Relaxed surfaces of AgPN2 (I-42d)

Miller indices refer to the conventional cell with roughly a = 4.8 Å, c = 7.5 Å. A slab's termination, or an adsorbate's site, needn't be the most stable one. Unless it was free, the lattice is the bulk crystal's, which may come from another functional.

A (101) slab (6 Ag, 12 N and 6 P atoms), relaxed in r2SCAN+rVV10 with the first 8 atoms held:
24
Lattice="4.8538 0 0 -2.4269 4.4376 0 0 0 25.5749" pbc="T T F"
Ag 2.427 1.783 11.264
N 0.597 0.342 11.772
Ag 0 3.338 12.279
P 0 0.456 13.295
N 3.64 1.56 13.304
N 1.83 3.452 13.803
N 1.213 0.907 14.303
P 2.427 2.011 14.311
Ag 4.51 0.059 7.323
N 0.553 2.983 7.685
Ag 2.147 1.456 7.888
P 0.004 3.079 9.197
N -1.227 4.192 9.258
N -0.639 1.639 9.734
P -0.029 0.207 10.234
N 1.176 3.544 10.317
Ag 0.012 3.523 15.236
N 3.066 2.117 15.813
Ag 0.202 0.712 16.39
P 2.722 2.202 17.423
N 1.743 3.464 17.761
P 0.19 3.736 17.754
N 2.12 0.791 17.965
N -0.732 2.525 18.159

A (100) slab (10 Ag, 20 N and 10 P atoms), relaxed in r2SCAN+rVV10:
40
Lattice="4.8538 0 0 0 7.4303 0 0 0 26.5345" pbc="T T F"
Ag 0.025 5.96 7.134
N 2.737 6.154 7.326
N 1.027 0.736 7.85
Ag 1.951 4.241 8.164
P 2.31 7.249 8.378
P 0.041 1.491 8.798
N 3.376 1.091 8.851
N 0.537 2.863 9.485
N 1.767 6.596 9.8
N 3.615 4.663 10.243
Ag 2.403 1.872 10.849
P 4.809 3.759 10.813
Ag 4.815 7.355 10.839
P 2.423 5.561 10.86
N 1.219 4.593 11.439
N 4.275 2.752 12.008
N 3.055 6.483 12.089
N 1.222 0.942 12.672
P 2.427 0.004 13.267
P 0 1.862 13.267
Ag 2.427 3.691 13.267
Ag 0 5.536 13.267
N 3.632 0.942 13.862
N 1.799 6.483 14.446
N 0.579 2.752 14.526
N 3.635 4.593 15.095
Ag 2.451 1.872 15.686
P 0.045 3.759 15.722
P 2.43 5.561 15.675
Ag 0.039 7.355 15.695
N 1.239 4.663 16.292
N 3.087 6.596 16.735
N 4.317 2.863 17.05
N 1.478 1.091 17.684
P 4.813 1.491 17.736
P 2.544 7.249 18.156
Ag 2.903 4.241 18.371
N 3.827 0.736 18.684
N 2.117 6.154 19.209
Ag 4.828 5.96 19.401

A (213) slab (28 Ag, 56 N and 28 P atoms), relaxed in r2SCAN+rVV10 with the first 44 atoms held:
112
Lattice="10.1157 0 0 2.329 10.6006 0 0 0 25.8139" pbc="T T F"
P 5.058 3.334 10.662
P 10.116 3.334 10.662
N 4.08 4.651 10.666
N 9.138 4.651 10.666
P 2.529 5.001 11.07
P 7.587 5.001 11.07
N 4.671 8.984 11.067
N 9.729 8.984 11.067
Ag 5.058 6.667 11.479
Ag 10.116 6.667 11.479
Ag 2.529 8.334 11.887
Ag 7.587 8.334 11.887
N 4.871 2.537 12.084
N 9.929 2.537 12.084
N 6.609 10.498 12.097
N 11.667 10.498 12.097
N 1.751 0.718 12.298
N 6.809 0.718 12.298
P 5.058 10.001 12.295
P 10.116 10.001 12.295
P 5.258 1.067 12.703
P 10.316 1.067 12.703
N 2.343 5.051 12.7
N 7.4 5.051 12.7
Ag 2.729 2.734 13.111
Ag 7.787 2.734 13.111
Ag 5.258 4.401 13.519
Ag 10.316 4.401 13.519
N 4.28 6.565 13.73
N 9.338 6.565 13.73
N 4.871 9.204 13.717
N 9.929 9.204 13.717
P 2.729 6.068 13.927
P 7.787 6.068 13.927
N 1.751 7.385 13.931
N 6.809 7.385 13.931
N 5.071 1.117 14.332
N 10.129 1.117 14.332
P 5.258 7.735 14.335
P 10.316 7.735 14.335
Ag 2.729 9.402 14.743
Ag 7.787 9.402 14.743
Ag 2.929 0.468 15.152
Ag 7.987 0.468 15.152
N 3.906 1.116 7.342
N 8.964 1.116 7.342
N 1.374 2.036 7.452
N 6.432 2.036 7.452
Ag 2.158 4.138 7.745
Ag 7.215 4.138 7.745
N 1.903 6.179 7.831
N 6.961 6.179 7.831
P 2.437 0.91 7.862
P 7.495 0.91 7.862
P 4.825 2.387 7.878
P 9.883 2.387 7.878
Ag 4.756 5.594 8.118
Ag 9.814 5.594 8.118
N 4.334 10.245 8.693
N 9.392 10.245 8.693
N 3.872 7.632 8.871
N 8.93 7.632 8.871
P 2.293 7.186 9.027
P 7.351 7.186 9.027
N 6.394 8.521 9.022
N 11.451 8.521 9.022
P 4.853 8.795 9.41
P 9.911 8.795 9.41
N 4.689 2.228 9.527
N 9.747 2.228 9.527
Ag 7.324 10.475 9.788
Ag 12.382 10.475 9.788
Ag 2.557 1.729 10.321
Ag 7.615 1.729 10.321
N 1.549 3.819 10.457
N 6.606 3.819 10.457
N 2.128 6.481 10.528
N 7.186 6.481 10.528
N 1.98 2.589 15.397
N 7.038 2.589 15.397
N 2.521 5.262 15.352
N 7.579 5.262 15.352
P 5.463 2.161 15.546
P 10.521 2.161 15.546
N 4.515 3.464 15.569
N 9.573 3.464 15.569
N 4.979 7.901 15.898
N 10.037 7.901 15.898
P 2.963 3.819 15.994
P 8.021 3.819 15.994
N 5.189 1.242 16.935
N 10.247 1.242 16.935
Ag 6.407 6.222 16.969
Ag 11.465 6.222 16.969
P 2.851 10.292 17.118
P 7.909 10.292 17.118
P 5.282 8.595 17.327
P 10.34 8.595 17.327
N 6.863 9.173 17.349
N 11.921 9.173 17.349
N 4.396 10.047 17.47
N 9.454 10.047 17.47
N 2.859 3.909 17.638
N 7.917 3.909 17.638
Ag 2.945 1.635 17.928
Ag 8.002 1.635 17.928
Ag 5.685 3.752 18.045
Ag 10.743 3.752 18.045
Ag 3.852 5.814 18.183
Ag 8.91 5.814 18.183
N 5.134 7.475 18.439
N 10.192 7.475 18.439

A (112) slab (10 Ag, 20 N and 10 P atoms), relaxed in r2SCAN+rVV10 with the first 16 atoms held:
40
Lattice="5.0579 0 0 0 6.8643 0 0 0 27.0051" pbc="T T F"
N 0.014 2.152 12.242
N 2.542 6.428 12.242
N 1.951 3.868 12.883
N 4.48 4.712 12.883
Ag 0.4 0 13.193
Ag 2.929 1.716 13.193
P 0.4 3.432 13.193
P 2.929 5.148 13.193
N 0.213 2.996 14.763
N 2.742 5.584 14.763
N 4.68 0.436 15.404
N 2.151 1.28 15.404
P 3.129 0 15.714
P 0.6 1.716 15.714
Ag 3.129 3.432 15.714
Ag 0.6 5.148 15.714
N 2.246 6.544 7.207
Ag 5.003 0.021 7.308
Ag 2.178 1.734 7.661
N 4.077 4.739 7.819
N 1.59 3.895 7.938
P 2.532 5.311 8.141
P 0.106 3.858 8.507
N 4.767 2.861 9.662
N 2.374 5.545 9.789
N 4.291 0.4 10.364
N 1.758 1.278 10.364
P 2.741 0.01 10.672
P 0.217 1.645 10.681
Ag 2.701 3.395 10.662
Ag 0.257 5.213 10.699
N 2.897 6.378 17.193
N 0.367 2.254 17.279
P 0.874 3.704 17.769
N 2.416 3.889 18.075
N 4.908 4.821 18.165
P 3.293 5.327 18.357
Ag 4.095 1.088 18.751
N 3.211 6.042 19.769
Ag 0.998 6.286 19.875

A (301) slab (28 Ag, 56 N and 28 P atoms), relaxed in r2SCAN+rVV10 with the first 38 atoms held:
112
Lattice="9.7076 0 0 -2.4269 11.4066 0 0 0 25.4662" pbc="T T F"
P 2.427 6.744 10.955
P 7.281 6.744 10.955
N 0.597 1.948 11.152
N 5.451 1.948 11.152
P 0 8.559 11.35
P 4.854 8.559 11.35
N -1.213 7.524 11.735
N 3.64 7.524 11.735
Ag 2.427 10.374 11.745
Ag 7.281 10.374 11.745
N 1.83 5.578 11.943
N 6.684 5.578 11.943
Ag 2.427 0.782 12.14
Ag 7.281 0.782 12.14
N 3.64 3.632 12.15
N 8.494 3.632 12.15
P 0 2.597 12.535
P 4.854 2.597 12.535
N 0.597 9.208 12.733
N 5.451 9.208 12.733
P 2.427 4.412 12.931
P 7.281 4.412 12.931
N 1.213 3.378 13.316
N 6.067 3.378 13.316
Ag 0 6.227 13.326
Ag 4.854 6.227 13.326
N 4.257 1.432 13.524
N 9.111 1.432 13.524
Ag 2.427 8.042 13.721
Ag 7.281 8.042 13.721
N -1.213 10.892 13.731
N 3.64 10.892 13.731
P 0 9.858 14.116
P 4.854 9.858 14.116
N 3.024 5.062 14.314
N 7.878 5.062 14.314
P 0 0.266 14.512
P 4.854 0.266 14.512
N 7.148 6.902 7.265
N -0.85 4.87 7.513
N 3.911 4.987 7.476
Ag 2.477 1.852 7.649
Ag 7.289 1.912 7.615
Ag -1.134 8.522 7.565
Ag 5.818 8.4 7.66
Ag 2.728 10.174 7.714
N 4.947 10.189 7.895
N 0.565 9.943 8.027
P 7.535 5.64 8.118
Ag 1.417 7.804 8.102
N 6.451 4.293 8.187
P 2.547 5.614 8.156
P 0.061 3.909 8.316
N 1.627 4.142 8.327
P 4.884 4.061 8.297
N -0.453 2.447 8.712
N 4.404 2.566 8.704
N 1.275 0.462 8.936
N 6.093 0.584 8.997
P 0.033 10.761 9.332
P 4.828 10.837 9.37
P 0.082 1.208 9.736
N 3.093 6.007 9.668
N 7.945 5.985 9.676
P 4.857 1.315 9.759
N 8.533 0.225 10.065
N 3.64 0.306 10.089
Ag 7.257 3.185 10.203
Ag 2.417 3.136 10.269
N -0.61 9.747 10.429
N 4.235 9.778 10.457
Ag 0.019 5.07 10.587
Ag 4.875 5.116 10.566
N 1.204 7.742 10.563
N 6.058 7.748 10.586
Ag 2.45 1.908 14.91
Ag 7.296 1.925 14.871
N 1.203 10.672 14.878
N 6.059 10.673 14.904
N -0.6 8.632 15.011
N 4.224 8.683 15.043
Ag 0.043 3.916 15.214
Ag 4.782 3.793 15.252
N 6.06 6.749 15.339
N 1.255 6.741 15.431
P 7.267 5.738 15.674
N 0.669 1.006 15.797
N 5.514 1.022 15.793
P 2.523 5.761 15.757
P -0.019 7.569 16.1
P 4.88 7.664 16.129
N -1.206 6.438 16.461
N 3.716 6.537 16.532
N 6.754 4.513 16.71
N 2.042 4.497 16.801
N 8.898 2.892 17.11
P 7.326 3.079 17.133
P 2.473 2.978 17.18
P 0.118 1.422 17.302
N 4.032 2.702 17.304
P 5.107 1.354 17.356
N 5.42 8.478 17.433
Ag 6.275 10.624 17.364
N 0.103 8.194 17.586
Ag 7.582 8.241 17.746
Ag 4.824 5.094 17.837
Ag 0.973 9.986 17.82
Ag 0.103 5.196 17.86
Ag 3.727 9.889 17.902
N 1.472 2.065 17.982
N 6.444 2.107 17.957
N 4.718 0.088 18.202
